Relaxed point defects in TaSb17Li6O48 (C2/m)

Each is one defect in a periodic cell, named by the atoms that it adds and removes. Nearby atoms may have rearranged, and its site needn't be the most stable one. Unless it was free, the lattice is the bulk crystal's, which may come from another functional.

One O vacancy (Li6O47Sb17Ta, charge +2), loosely relaxed in r2SCAN:
71
Lattice="9.3273 0 0.0099 -0.3254 0 9.323 4.6636 -9.2589 0.005" pbc="T T T"
Li 4.646 -0.017 0.006
O 5.497 -4.576 0.948
O 5.568 -1.593 0.913
O 0.919 -1.445 0.94
O 5.529 -7.818 0.958
O 10.146 -7.599 1.103
O 10.153 -4.742 1.099
O 7.865 -9.23 1.445
O 7.79 -6.168 1.434
O 7.843 -3.111 1.402
O 3.218 -2.989 1.424
O 7.87 -0.096 1.423
O 3.121 -6.187 1.491
Sb 11.691 -7.833 2.231
Sb 2.376 -4.526 2.207
Sb 6.918 -7.766 2.345
Sb 6.912 -4.572 2.329
Sb 6.904 -1.679 2.346
Sb 2.245 -1.399 2.372
O 5.962 -6.167 3.225
O 10.705 -3.068 3.202
O 6.025 -0.03 3.197
O 5.972 -9.202 3.302
O 5.965 -3.133 3.274
O 8.341 -7.712 3.719
O 8.344 -4.621 3.704
O 8.294 -1.628 3.734
O 12.758 -7.597 3.818
O 3.428 -4.752 3.803
O 3.623 -1.467 3.756
Sb 9.176 -9.229 4.662
Sb 4.49 -6.172 4.707
Li 4.494 -3.061 4.69
Sb 9.175 -3.112 4.664
Li 9.153 -0.031 4.699
Li 9.016 -6.167 4.815
O 10.086 -7.713 5.526
O 10.084 -4.618 5.545
O 5.362 -7.671 5.579
O 5.366 -4.675 5.575
O 0.745 -1.62 5.554
O 5.39 -1.476 5.552
O 7.677 -9.236 6.096
O 12.353 -9.246 6.066
O 7.673 -6.171 6.1
O 3.058 -3.111 6.093
O 7.661 -3.107 6.099
O 3.01 -6.167 6.156
Sb 11.409 -7.787 6.994
Sb 6.755 -7.654 6.993
Sb 6.747 -4.696 7
Sb 2.082 -4.557 7.007
Sb 2.117 -1.626 6.963
Sb 6.749 -1.458 6.961
O 1.203 -0.005 7.843
O 10.438 -9.251 7.876
O 5.817 -6.18 7.91
O 10.493 -6.172 7.924
O 5.847 -3.088 7.851
O 10.461 -3.077 7.903
O 12.738 -7.822 8.436
O 8.131 -7.672 8.426
O 8.133 -4.669 8.423
O 3.468 -1.587 8.385
O 8.107 -1.442 8.366
O 3.407 -4.573 8.472
Li 4.378 -6.185 9.281
Sb 8.974 -6.17 9.326
Sb 4.382 -3.068 9.279
Li 8.986 -3.058 9.327
Ta -0.261 -0.025 9.254

One O vacancy (Li6O47Sb17Ta, charge +1, atomic moments summing to 0.7 μB), loosely relaxed in r2SCAN:
71
Lattice="9.3273 0 0.0099 -0.3254 0 9.323 4.6636 -9.2589 0.005" pbc="T T T"
O 5.558 -7.819 0.946
O 5.534 -4.579 0.927
O 5.548 -1.601 0.92
O 0.903 -1.438 0.944
O 10.148 -7.61 1.011
O 10.156 -4.728 0.996
O 3.205 -6.185 1.411
O 7.8 -6.168 1.434
O 7.849 -3.085 1.411
O 7.869 -9.255 1.451
O 3.175 -3.078 1.457
O 7.825 -0.012 1.457
Sb 6.927 -7.774 2.347
Sb 11.624 -7.703 2.296
Sb 2.298 -4.653 2.284
Sb 6.92 -4.562 2.328
Sb 6.902 -1.642 2.347
Sb 2.247 -1.444 2.368
O 5.999 -6.168 3.228
O 10.678 -3.058 3.225
O 6.006 -0.032 3.214
O 5.987 -9.223 3.291
O 5.978 -3.117 3.266
O 8.339 -7.723 3.724
O 8.341 -4.61 3.707
O 8.288 -1.612 3.742
O 12.852 -7.609 3.817
O 3.533 -4.737 3.804
O 3.62 -1.48 3.762
Sb 9.175 -9.243 4.659
Sb 4.521 -6.171 4.702
Li 4.505 -3.064 4.692
Sb 9.174 -3.098 4.661
Li 9.165 -0.026 4.7
Li 9.027 -6.166 4.803
O 10.082 -7.724 5.526
O 10.081 -4.607 5.545
O 5.379 -7.677 5.589
O 5.382 -4.67 5.588
O 0.731 -1.609 5.573
O 5.381 -1.483 5.568
O 12.348 -9.255 6.068
O 7.674 -9.246 6.109
O 3.013 -6.166 6.144
O 7.681 -6.17 6.099
O 3.05 -3.098 6.087
O 7.661 -3.098 6.106
Sb 11.407 -7.785 6.984
Sb 6.753 -7.645 6.995
Sb 6.743 -4.7 7.004
Sb 2.086 -4.551 6.998
Sb 2.105 -1.629 6.976
Sb 6.74 -1.464 6.972
O 10.437 -9.248 7.874
O 5.812 -6.181 7.911
O 10.487 -6.17 7.886
O 5.833 -3.086 7.867
O 10.456 -3.083 7.903
O 1.189 -0.007 7.857
O 12.75 -7.82 8.408
O 8.114 -7.678 8.416
O 8.115 -4.663 8.413
O 3.429 -4.578 8.437
O 3.447 -1.598 8.41
O 8.09 -1.439 8.386
Li 4.388 -6.187 9.274
Sb 8.971 -6.17 9.302
Sb 4.349 -3.086 9.313
Li 8.975 -3.051 9.322
Ta -0.297 -0.007 9.292
Li 4.311 -0.023 9.323

One Li vacancy (Li5O48Sb17Ta, charge -1), loosely relaxed in r2SCAN:
71
Lattice="9.3273 0 0.0099 -0.3254 0 9.323 4.6636 -9.2589 0.005" pbc="T T T"
Sb 4.664 -3.127 0.004
O 10.205 -7.661 0.925
O 10.213 -4.678 0.921
O 5.565 -4.566 0.936
O 5.556 -1.609 0.906
O 0.903 -1.442 0.929
O 5.598 -7.861 0.974
O 3.185 -6.185 1.431
O 7.879 -3.073 1.43
O 7.905 -9.258 1.468
O 12.481 -9.25 1.468
O 7.847 -6.17 1.472
O 3.169 -3.09 1.462
Sb 11.577 -7.641 2.341
Sb 11.592 -4.709 2.329
Sb 6.913 -4.549 2.325
Sb 6.917 -1.605 2.324
Sb 2.254 -1.47 2.331
Sb 6.941 -7.784 2.362
O 6.022 -6.169 3.234
O 10.676 -3.094 3.229
O 5.995 0 3.222
O 10.627 -6.168 3.26
O 5.989 -3.072 3.26
O 1.348 -0.001 3.289
O 3.622 -4.684 3.748
O 8.283 -4.568 3.745
O 8.292 -1.591 3.74
O 8.298 -7.761 3.77
O 12.942 -7.664 3.763
O 3.621 -1.505 3.751
Sb 4.503 -6.173 4.666
Li 9.168 -6.163 4.668
Li 4.502 -3.091 4.665
Sb 9.166 -3.081 4.669
Li -0.163 0.001 4.66
Sb 4.5 -0.016 4.664
O 10.035 -7.763 5.567
O 5.388 -7.665 5.576
O 5.384 -4.683 5.58
O 10.047 -4.569 5.591
O 0.713 -1.59 5.587
O 5.38 -1.505 5.581
O 7.655 -0.004 6.04
O 7.669 -9.253 6.115
O 2.981 -6.168 6.094
O 7.711 -6.169 6.073
O 3.017 -3.073 6.071
O 7.655 -3.098 6.111
Sb 11.391 -7.786 6.975
Sb 6.753 -7.629 6.999
Sb 6.742 -4.721 7.009
Sb 2.088 -4.549 7.004
Sb 2.088 -1.605 7.001
Sb 6.75 -1.474 6.999
O 5.852 -9.247 7.868
O 5.816 -6.184 7.902
O 10.485 -6.172 7.862
O 5.835 -3.096 7.867
O 10.45 -3.07 7.906
O 5.764 -0.001 7.865
O 12.732 -7.862 8.366
O 8.126 -7.664 8.413
O 8.121 -4.674 8.416
O 3.431 -4.564 8.397
O 3.448 -1.61 8.421
O 8.103 -1.443 8.399
Ta 4.34 -9.19 9.326
Sb 9.002 -6.168 9.328
Li 9.004 -3.061 9.331
Li 4.34 -0.011 9.325

One Ta vacancy (Li6O48Sb17, charge -5), loosely relaxed in r2SCAN:
71
Lattice="9.3273 0 0.0099 -0.3254 0 9.323 4.6636 -9.2589 0.005" pbc="T T T"
Li 4.663 -6.343 0.006
O 10.229 -7.623 0.896
O 10.246 -4.659 0.917
O 5.586 -4.6 0.908
O 5.563 -1.637 0.893
O 5.629 -7.585 1.012
O 0.982 -1.677 0.992
O 3.213 -6.151 1.422
O 7.879 -3.103 1.428
O 7.957 -9.255 1.487
O 7.935 -6.099 1.513
O 3.279 -3.165 1.513
O 7.785 0 1.491
Sb 6.89 -7.801 2.302
Sb 11.648 -7.686 2.272
Sb 11.589 -4.711 2.343
Sb 6.927 -4.549 2.336
Sb 6.98 -1.572 2.27
Sb 2.234 -1.458 2.294
O 10.674 -6.218 3.232
O 6.012 -3.045 3.228
O 10.636 -9.257 3.251
O 6.066 -6.088 3.327
O 10.729 -3.167 3.327
O 1.377 -0.004 3.33
O 8.277 -7.752 3.747
O 12.976 -7.641 3.742
O 3.646 -4.676 3.734
O 8.317 -4.584 3.731
O 8.309 -1.618 3.739
O 3.618 -1.508 3.738
Sb 4.503 -6.16 4.664
Li 9.166 -6.201 4.67
Li 4.504 -3.059 4.665
Sb 9.167 -3.1 4.669
Li -0.16 -0.001 4.66
Sb 4.503 -0.001 4.666
O 10.052 -7.753 5.597
O 5.361 -7.642 5.595
O 5.354 -4.677 5.603
O 10.024 -4.584 5.6
O 0.694 -1.62 5.593
O 5.393 -1.509 5.588
O 12.294 -9.256 6.004
O 2.941 -6.094 6.006
O 7.605 -3.171 6.007
O 7.658 -6.214 6.106
O 2.996 -3.044 6.102
O 3.033 -0.003 6.085
Sb 11.436 -7.802 7.041
Sb 6.743 -4.71 6.999
Sb 2.082 -4.551 6.99
Sb 6.779 -1.458 7.033
Sb 6.691 -7.688 7.064
Sb 2.023 -1.576 7.062
O 10.391 -6.096 7.821
O 5.735 -3.161 7.821
O 1.223 -0.002 7.838
O 5.713 -0.005 7.848
O 5.791 -6.157 7.906
O 10.456 -3.11 7.912
O 12.689 -7.584 8.341
O 8.043 -1.676 8.322
O 8.107 -7.623 8.442
O 8.084 -4.66 8.426
O 3.424 -4.601 8.417
O 3.441 -1.637 8.439
Sb 9.005 -6.129 9.332
Sb 4.341 -3.131 9.325
Li 9.007 -2.919 9.33
Li 4.34 -0.001 9.326

One Ta vacancy (Li6O48Sb17, charge -4, atomic moments summing to 0.8 μB), loosely relaxed in r2SCAN:
71
Lattice="9.3273 0 0.0099 -0.3254 0 9.323 4.6636 -9.2589 0.005" pbc="T T T"
Li 9.327 -2.935 0.013
O 10.225 -7.626 0.9
O 10.24 -4.661 0.921
O 5.576 -4.6 0.913
O 5.555 -1.636 0.899
O 5.596 -7.612 1.027
O 0.996 -1.652 0.962
O 3.216 -6.154 1.419
O 7.874 -3.096 1.426
O 7.94 -9.248 1.478
O 7.908 -6.113 1.502
O 3.25 -3.149 1.502
O 7.778 -0.009 1.497
Sb 6.902 -7.799 2.322
Sb 11.645 -7.688 2.275
Sb 11.589 -4.715 2.345
Sb 6.927 -4.544 2.337
Sb 6.965 -1.574 2.283
Sb 2.25 -1.459 2.308
O 10.671 -6.217 3.232
O 6.003 -3.051 3.232
O 10.631 -9.256 3.254
O 6.055 -6.106 3.298
O 10.718 -3.149 3.3
O 1.367 -0.011 3.315
O 12.97 -7.643 3.746
O 3.64 -4.679 3.739
O 8.308 -4.581 3.738
O 8.301 -1.617 3.745
O 3.625 -1.51 3.738
O 8.277 -7.75 3.754
Sb 4.503 -6.165 4.666
Li 9.168 -6.195 4.667
Li 4.501 -3.066 4.666
Sb 9.167 -3.095 4.669
Li -0.161 -0.001 4.66
Sb 4.503 -0.001 4.664
O 10.045 -7.751 5.595
O 5.369 -7.644 5.589
O 5.362 -4.679 5.596
O 10.03 -4.582 5.595
O 0.7 -1.617 5.588
O 5.393 -1.51 5.58
O 12.302 -9.25 6.019
O 2.953 -6.111 6.034
O 7.616 -3.155 6.037
O 7.668 -6.209 6.101
O 2.999 -3.044 6.102
O 3.039 -0.005 6.08
Sb 11.42 -7.801 7.026
Sb 6.743 -4.718 6.998
Sb 2.081 -4.546 6.99
Sb 6.767 -1.462 7.011
Sb 6.705 -7.685 7.05
Sb 2.025 -1.574 7.059
O 5.894 -9.252 7.836
O 10.421 -6.111 7.833
O 5.762 -3.148 7.832
O 5.795 -6.164 7.909
O 10.454 -3.107 7.916
O 5.73 -0.013 7.856
O 8.077 -1.647 8.31
O 8.115 -7.625 8.434
O 12.677 -7.611 8.375
O 8.094 -4.659 8.422
O 3.43 -4.6 8.414
O 3.445 -1.635 8.434
Li 4.346 -6.326 9.325
Sb 9.005 -6.135 9.331
Sb 4.339 -3.126 9.325
Li 4.34 -0.001 9.326

One Sb vacancy (Li6O48Sb16Ta, charge -5), loosely relaxed in r2SCAN:
71
Lattice="9.3273 0 0.0099 -0.3254 0 9.323 4.6636 -9.2589 0.005" pbc="T T T"
Li 9.3 -9.255 0.031
O 0.922 -1.491 0.948
O 5.577 -7.762 0.964
O 10.142 -7.616 1.018
O 10.199 -4.672 0.952
O 5.499 -4.605 1.001
O 5.491 -1.631 0.992
O 7.874 -9.255 1.446
O 3.155 -6.169 1.372
O 3.174 -3.112 1.442
O 7.816 -3.078 1.391
O 7.848 -6.15 1.465
O 7.815 -0.005 1.466
Sb 6.903 -7.78 2.329
Sb 11.595 -7.641 2.33
Sb 11.584 -4.687 2.341
Sb 6.923 -4.568 2.339
Sb 6.91 -1.609 2.349
Sb 2.245 -1.482 2.326
O 10.678 -9.235 3.184
O 10.663 -3.113 3.23
O 10.691 -6.174 3.283
O 6.033 -6.148 3.258
O 6.022 -3.093 3.29
O 1.325 0.001 3.26
O 3.713 -7.614 3.637
O 8.276 -7.783 3.746
O 3.648 -4.673 3.71
O 8.348 -4.597 3.676
O 8.349 -1.623 3.683
O 3.578 -1.512 3.711
Li 4.535 -9.255 4.648
Sb 4.465 -6.157 4.712
Li 9.178 -6.188 4.696
Sb 9.109 -3.111 4.736
Sb 4.507 -0.02 4.696
Li 4.589 -3.004 4.757
O 5.473 -7.624 5.519
O 10.13 -4.594 5.523
O 0.799 -1.624 5.522
O 10.018 -7.737 5.562
O 5.402 -4.679 5.552
O 5.355 -1.405 5.551
O 12.532 -9.091 5.893
O 7.622 -9.229 6.131
O 3.016 -6.153 6.103
O 7.72 -6.141 6.146
O 7.736 -3.224 6.066
O 3.071 -3.114 6.138
Sb 11.381 -8.173 6.967
Sb 6.741 -7.598 7.01
Sb 2.087 -4.621 6.996
Sb 6.75 -4.594 7.003
Sb 2.104 -1.626 6.988
O 10.468 -6.151 7.88
O 5.766 -6.139 7.868
O 5.771 -3.22 7.939
O 10.441 -3.1 7.863
O 1.193 -0.001 7.855
O 10.282 -9.087 8.099
O 12.768 -7.802 8.4
O 8.151 -1.432 8.445
O 8.006 -7.625 8.502
O 8.092 -4.68 8.466
O 3.374 -4.601 8.478
O 3.381 -1.623 8.475
Ta 8.935 -0.062 9.23
Li 4.336 -6.224 9.312
Sb 9.041 -6.162 9.289
Sb 4.397 -3.117 9.269
Li 8.959 -3.034 9.278

One Sb vacancy (Li6O48Sb16Ta, charge -4, atomic moments summing to 0.8 μB), loosely relaxed in r2SCAN:
71
Lattice="9.3273 0 0.0099 -0.3254 0 9.323 4.6636 -9.2589 0.005" pbc="T T T"
Li 4.662 -6.233 0.004
O 10.234 -7.685 0.889
O 10.219 -4.689 0.926
O 5.57 -7.775 0.957
O 5.501 -4.608 1.008
O 5.506 -1.622 0.969
O 0.934 -1.48 0.961
O 3.177 -6.168 1.387
O 7.822 -3.084 1.397
O 7.863 -6.167 1.463
O 3.184 -3.106 1.452
O 3.228 -0.002 1.453
O 7.813 -0.019 1.473
Sb 6.899 -7.789 2.32
Sb 11.603 -7.649 2.315
Sb 11.583 -4.696 2.339
Sb 6.927 -4.562 2.342
Sb 6.909 -1.615 2.349
Sb 2.266 -1.486 2.348
O 10.669 -9.238 3.205
O 10.648 -6.196 3.233
O 6.034 -6.149 3.247
O 10.675 -3.11 3.232
O 6.013 -3.083 3.303
O 1.342 -0.006 3.276
O 8.271 -7.762 3.742
O 13.022 -7.62 3.661
O 3.625 -4.676 3.73
O 8.349 -4.593 3.678
O 8.342 -1.618 3.688
O 3.627 -1.499 3.743
Li 4.528 -9.257 4.646
Sb 9.158 -9.235 4.705
Sb 4.484 -6.155 4.683
Li 9.162 -6.163 4.688
Sb 9.099 -3.102 4.741
Li 4.617 -2.983 4.836
O 5.465 -7.615 5.517
O 10.125 -4.594 5.528
O 0.795 -1.621 5.522
O 10.012 -7.695 5.569
O 5.386 -4.681 5.566
O 5.289 -1.3 5.752
O 12.533 -9.104 5.918
O 7.605 -9.212 6.121
O 3.016 -6.165 6.111
O 7.705 -6.136 6.142
O 7.717 -3.206 6.066
O 3.063 -3.111 6.139
Sb 11.459 -8.011 6.883
Sb 6.733 -7.601 7.007
Sb 2.075 -4.604 7.003
Sb 6.751 -4.588 7.007
Sb 2.099 -1.614 6.983
O 10.294 -9.179 7.925
O 10.481 -6.2 7.851
O 5.774 -6.146 7.884
O 5.772 -3.217 7.943
O 10.44 -3.09 7.872
O 1.176 0 7.856
O 12.67 -7.821 8.453
O 8.041 -7.651 8.472
O 8.114 -4.695 8.452
O 3.366 -4.609 8.479
O 3.395 -1.62 8.458
O 8.134 -1.456 8.464
Ta 8.937 -0.09 9.233
Sb 9.036 -6.178 9.291
Sb 4.395 -3.124 9.273
Li 8.958 -3.047 9.283
Li 4.27 -0.039 9.323

One interstitial O atom (Li6O49Sb17Ta, charge -2), loosely relaxed in r2SCAN:
73
Lattice="9.3273 0 0.0099 -0.3254 0 9.323 4.6636 -9.2589 0.005" pbc="T T T"
Li 4.656 -6.204 0.049
Sb 9.349 -6.152 0.036
Sb 4.605 -3.127 0.008
Li 9.291 -3.011 0.021
Li 4.696 -0.005 0.042
Ta 4.645 -9.138 0.188
O 6.219 -7.943 0.47
O 10.289 -7.627 0.899
O 5.542 -4.61 0.91
O 10.125 -4.613 0.965
O 5.403 -1.693 0.981
O 0.916 -1.419 0.99
O 7.484 -0.246 1.212
O 3.114 -5.982 1.341
O 7.798 -3.095 1.433
O 7.881 -6.152 1.506
O 3.121 -3.112 1.479
O 3.376 -0.061 1.582
O 4.378 -7.969 1.72
Sb 11.793 -7.667 2.238
Sb 6.924 -7.818 2.284
Sb 6.906 -4.582 2.329
Sb 11.492 -4.697 2.39
Sb 6.811 -1.649 2.352
Sb 2.305 -1.481 2.369
O 10.674 -9.258 3.241
O 10.646 -6.251 3.199
O 5.99 -6.188 3.2
O 5.943 -3.148 3.287
O 10.649 -3.069 3.265
O 1.378 -0.009 3.296
O 8.238 -1.598 3.732
O 8.252 -7.755 3.772
O 3.579 -4.684 3.779
O 8.277 -4.573 3.75
O 3.631 -1.532 3.823
O 12.776 -7.619 3.988
Li 9.17 -6.189 4.64
Sb 9.188 -9.24 4.66
Li 13.808 -9.228 4.694
Sb 4.488 -6.163 4.694
Li 4.494 -3.084 4.713
Sb 9.125 -3.07 4.669
O 10.028 -7.737 5.612
O 5.403 -7.633 5.603
O 5.382 -4.667 5.59
O 10.031 -4.564 5.57
O 0.698 -1.597 5.557
O 5.409 -1.475 5.613
O 7.685 -9.25 6.117
O 12.332 -9.245 6.085
O 7.682 -6.171 6.106
O 3.003 -3.066 6.083
O 7.65 -3.088 6.124
O 2.987 -6.126 6.151
Sb 11.408 -7.77 7.003
Sb 6.747 -4.701 7.013
Sb 2.055 -4.536 6.987
Sb 2.056 -1.583 6.988
Sb 6.745 -7.654 7.056
Sb 6.773 -1.448 7.053
O 1.124 -0.017 7.778
O 10.443 -9.239 7.909
O 5.782 -6.148 7.904
O 10.485 -6.132 7.879
O 5.826 -3.087 7.894
O 10.444 -3.073 7.908
O 12.756 -7.775 8.4
O 8.193 -7.64 8.386
O 8.106 -4.675 8.426
O 3.442 -4.583 8.377
O 3.414 -1.615 8.411
O 8.157 -1.421 8.395

One interstitial O atom (Li6O49Sb17Ta, charge -1, atomic moments summing to 0.9 μB), loosely relaxed in r2SCAN:
73
Lattice="9.3273 0 0.0099 -0.3254 0 9.323 4.6636 -9.2589 0.005" pbc="T T T"
Sb 9.332 -6.153 0.027
Sb 4.624 -3.118 0.005
Li 9.294 -3.038 0.022
Li 4.682 -0.003 0.026
Ta 4.642 -9.207 0.114
O 6.074 -7.757 0.552
O 10.269 -7.632 0.889
O 5.556 -4.602 0.9
O 10.168 -4.634 0.94
O 5.427 -1.666 0.975
O 0.941 -1.406 0.969
O 7.513 -0.183 1.271
O 3.172 -6.06 1.384
O 7.811 -3.077 1.443
O 7.899 -6.152 1.529
O 3.14 -3.114 1.477
O 3.312 -0.027 1.52
O 4.492 -8.111 1.724
Sb 6.95 -7.804 2.342
Sb 11.709 -7.662 2.264
Sb 6.911 -4.575 2.325
Sb 11.521 -4.704 2.371
Sb 6.81 -1.647 2.371
Sb 2.315 -1.484 2.367
O 10.659 -9.251 3.245
O 5.983 -6.191 3.195
O 10.632 -6.229 3.2
O 10.656 -3.073 3.249
O 5.934 -3.15 3.281
O 1.415 -0.021 3.327
O 8.24 -1.59 3.741
O 8.279 -7.752 3.789
O 3.575 -4.688 3.777
O 8.271 -4.565 3.758
O 3.662 -1.521 3.791
O 12.8 -7.643 3.922
Sb 9.187 -9.244 4.682
Li 13.81 -9.243 4.694
Sb 4.481 -6.166 4.684
Li 9.18 -6.174 4.652
Li 4.488 -3.09 4.708
Sb 9.134 -3.065 4.669
O 10.032 -7.74 5.615
O 5.393 -7.648 5.578
O 5.388 -4.672 5.57
O 10.035 -4.56 5.573
O 0.699 -1.589 5.573
O 5.401 -1.484 5.603
O 7.674 -9.253 6.123
O 12.336 -9.247 6.095
O 7.694 -6.169 6.102
O 2.988 -6.143 6.144
O 3.005 -3.068 6.089
O 7.653 -3.082 6.128
Sb 11.403 -7.776 7.011
Sb 6.742 -7.647 7.019
Sb 6.746 -4.697 7
Sb 2.056 -4.539 6.991
Sb 2.061 -1.588 7
Sb 6.753 -1.453 7.036
O 1.148 0 7.833
O 10.436 -9.245 7.91
O 5.764 -6.152 7.86
O 10.479 -6.144 7.878
O 5.821 -3.086 7.883
O 10.44 -3.073 7.911
O 12.751 -7.79 8.418
O 8.117 -7.643 8.429
O 8.089 -4.678 8.432
O 3.43 -4.583 8.396
O 3.42 -1.612 8.418
O 8.121 -1.431 8.409
Li 4.319 -6.159 9.298

One interstitial Li atom (Li7O48Sb17Ta, charge +1), loosely relaxed in r2SCAN:
73
Lattice="9.3273 0 0.0099 -0.3254 0 9.323 4.6636 -9.2589 0.005" pbc="T T T"
Sb 9.293 -6.181 0.016
Sb 4.628 -3.075 0.011
Li 5.01 0 0.027
Ta 9.229 0 0.039
O 5.664 -7.878 0.893
O 10.231 -7.655 0.905
O 10.227 -4.689 0.883
O 5.563 -4.567 0.878
O 5.567 -1.602 0.901
O 0.996 -1.384 0.891
O 12.471 -9.257 1.498
O 3.215 -6.196 1.45
O 7.83 -6.183 1.498
O 3.166 -3.075 1.494
O 7.876 -3.06 1.457
O 7.947 -9.258 1.609
Sb 11.567 -4.709 2.321
Sb 6.902 -4.55 2.317
Sb 6.893 -7.774 2.426
Sb 11.548 -7.633 2.372
Sb 6.883 -1.621 2.368
Sb 2.231 -1.483 2.421
O 10.615 -9.257 3.211
O 5.95 -6.157 3.196
O 10.581 -6.158 3.226
O 5.92 -3.098 3.221
O 10.615 -3.102 3.202
O 1.263 0 3.274
O 8.229 -7.746 3.842
O 12.89 -7.657 3.795
O 3.564 -4.67 3.763
O 8.227 -4.587 3.769
O 8.228 -1.599 3.789
O 3.565 -1.51 3.837
Sb 4.461 -6.15 4.663
Li 9.152 -6.162 4.682
Li 4.49 -3.095 4.675
Sb 9.126 -3.108 4.668
Sb 4.488 0.001 4.677
Li 9.122 0.001 4.672
O 5.38 -7.653 5.529
O 0.717 -1.605 5.524
O 5.393 -1.499 5.547
O 10.055 -7.758 5.553
O 5.38 -4.683 5.571
O 10.044 -4.575 5.576
O 12.358 -9.257 6.088
O 2.986 -6.156 6.139
O 7.709 -6.154 6.132
O 3.048 -3.101 6.128
O 7.651 -3.099 6.142
O 3 0 6.122
Sb 6.719 -7.634 6.942
Sb 2.056 -1.627 6.939
Sb 11.398 -7.782 6.969
Sb 6.706 -4.698 7.02
Sb 11.369 -4.553 7.025
Sb 6.735 -1.475 6.965
O 1.145 -0.001 7.834
O 5.767 0.001 7.839
O 5.751 -6.195 7.878
O 10.445 -6.187 7.862
O 5.78 -3.068 7.858
O 10.411 -3.062 7.886
O 12.721 -7.811 8.421
O 8.059 -1.445 8.415
O 8.022 -7.708 8.468
O 8.049 -4.693 8.461
O 3.384 -4.562 8.457
O 3.357 -1.546 8.465
Li 7.083 -9.249 9.238
Li 4.327 -6.169 9.32
Li 8.99 -3.087 9.328

One interstitial Ta atom (Li6O48Sb17Ta2, charge +5), loosely relaxed in r2SCAN:
73
Lattice="9.3273 0 0.0099 -0.3254 0 9.323 4.6636 -9.2589 0.005" pbc="T T T"
Li 4.652 -0.013 0.007
O 10.025 -7.67 1.039
O 10.025 -4.687 1.042
O 5.558 -7.71 1.097
O 5.555 -4.605 1.064
O 5.481 -1.652 1.052
O 0.859 -1.374 1.065
O 12.176 -6.188 1.241
O 7.867 -3.038 1.365
O 3.209 -0.035 1.382
O 12.389 -9.236 1.471
O 7.81 -6.167 1.457
O 3.074 -3.125 1.461
Ta 4.65 -6.168 1.669
Sb 7.164 -7.837 2.421
Sb 11.345 -7.744 2.42
Sb 11.336 -4.617 2.429
Sb 7.195 -4.501 2.419
Sb 6.934 -1.626 2.393
Sb 2.302 -1.467 2.4
O 6.057 -6.156 3.218
O 3.843 -7.445 3.318
O 3.835 -4.896 3.32
O 6.122 -3.161 3.339
O 6.133 -9.201 3.358
O 10.74 -6.183 3.429
O 10.726 -3.037 3.394
O 6.044 -0.056 3.384
O 8.36 -1.595 3.744
O 3.707 -1.502 3.746
O 8.502 -7.739 3.766
O 8.526 -4.594 3.764
Li 4.55 -3.063 4.694
Li -0.098 -0.041 4.701
Sb 4.477 -6.172 4.794
Li 9.19 -6.172 4.847
Sb 9.161 -3.036 4.798
Sb 4.485 -0.037 4.784
O 9.978 -7.777 5.713
O 5.262 -7.684 5.681
O 5.275 -4.666 5.676
O 9.965 -4.563 5.73
O 0.665 -1.555 5.707
O 5.29 -1.546 5.683
O 7.579 -6.182 6.009
O 2.968 -3.117 6.115
O 7.591 -3.087 6.119
O 2.935 0 6.109
O 7.604 -0.01 6.088
O 2.981 -6.168 6.178
Sb 6.76 -7.658 7.015
Sb 6.768 -4.704 7.013
Sb 2.083 -1.609 7.043
Sb 6.682 -1.497 7.013
Sb 11.343 -7.843 7.082
Sb 11.328 -4.511 7.099
Li 4.151 -6.189 7.838
O 5.847 -9.24 7.963
O 5.902 -6.178 8.01
O 10.539 -6.177 7.987
O 5.847 -3.123 7.965
O 5.817 -0.055 8.029
O 10.497 -3.035 8.066
O 8.163 -7.683 8.372
O 8.172 -4.674 8.369
O 3.484 -1.553 8.402
O 8.113 -1.484 8.392
O 12.788 -7.797 8.452
O 3.459 -4.597 8.496
Sb 8.962 -6.182 9.296
Li 8.992 -3.098 9.329
Sb 4.294 -3.028 9.324
Ta 8.953 -0.122 9.303

One interstitial Sb atom (Li6O48Sb18Ta, charge +5), loosely relaxed in r2SCAN:
73
Lattice="9.3273 0 0.0099 -0.3254 0 9.323 4.6636 -9.2589 0.005" pbc="T T T"
Ta 13.878 -9.116 0.136
Li 9.189 -3.22 0.145
O 1.2 -1.428 0.549
O 10.319 -7.652 0.834
O 5.572 -4.646 0.816
O 10.07 -4.692 1.113
O 5.212 -1.636 1.124
O 5.505 -7.925 1.183
O 8.058 -8.859 1.303
O 7.726 -2.978 1.316
O 7.789 -6.221 1.418
O 3.185 -6.079 1.442
O 3.176 -3.278 1.439
O 7.759 -0.082 1.432
Sb 2.891 -1.375 1.597
Sb 6.934 -4.581 2.208
Sb 11.607 -7.597 2.302
Sb 6.822 -1.643 2.391
Sb 6.965 -7.734 2.48
Sb 11.496 -4.717 2.468
O 1.623 -0.381 3.116
O 10.697 -9.226 3.214
O 6.014 -6.136 3.217
O 10.643 -6.257 3.334
O 6.02 -3.196 3.255
O 10.691 -3.008 3.499
O 8.333 -4.667 3.573
O 3.81 -1.517 3.603
O 13.025 -7.678 3.65
O 8.335 -7.78 3.815
O 8.217 -1.62 3.783
O 3.54 -4.643 3.877
Sb 8.936 -3.219 4.64
Sb 9.384 -9.167 4.714
Li 13.541 -9.192 4.688
Sb 4.505 -6.184 4.658
Li 9.162 -6.176 4.684
Li 4.801 -3.174 4.658
Sb 2.169 -1.568 4.673
O 5.477 -7.724 5.424
O 10.019 -4.567 5.552
O 5.45 -1.494 5.564
O 5.29 -4.695 5.685
O 9.847 -1.601 5.735
O 9.97 -7.695 5.756
O 2.976 -0.101 5.82
O 7.669 -6.085 6.021
O 12.286 -9.168 6.058
O 2.984 -6.226 6.084
O 7.609 -3.157 6.127
O 2.731 -2.721 6.223
Sb 6.838 -7.648 6.864
Sb 2.097 -4.604 6.875
Sb 6.855 -1.472 6.957
Sb 11.378 -7.765 7.084
Sb 6.674 -4.768 7.071
Sb 1.369 -1.714 7.76
O 5.84 -9.07 7.881
O 5.806 -6.317 7.889
O 10.558 -6.139 7.917
O 5.89 -3.011 7.914
O 5.966 -0.105 8.019
O 10.321 -3.516 8.081
O 8.27 -7.672 8.219
O 3.574 -4.534 8.151
O 8.486 -1.455 8.181
O 12.771 -7.752 8.469
O 8.004 -4.712 8.509
O 3.154 -1.652 8.756
Li 9.127 -9.15 9.17
Sb 4.394 -3.179 9.246
Sb 9.007 -6.18 9.32
Li 4.316 -6.148 9.284
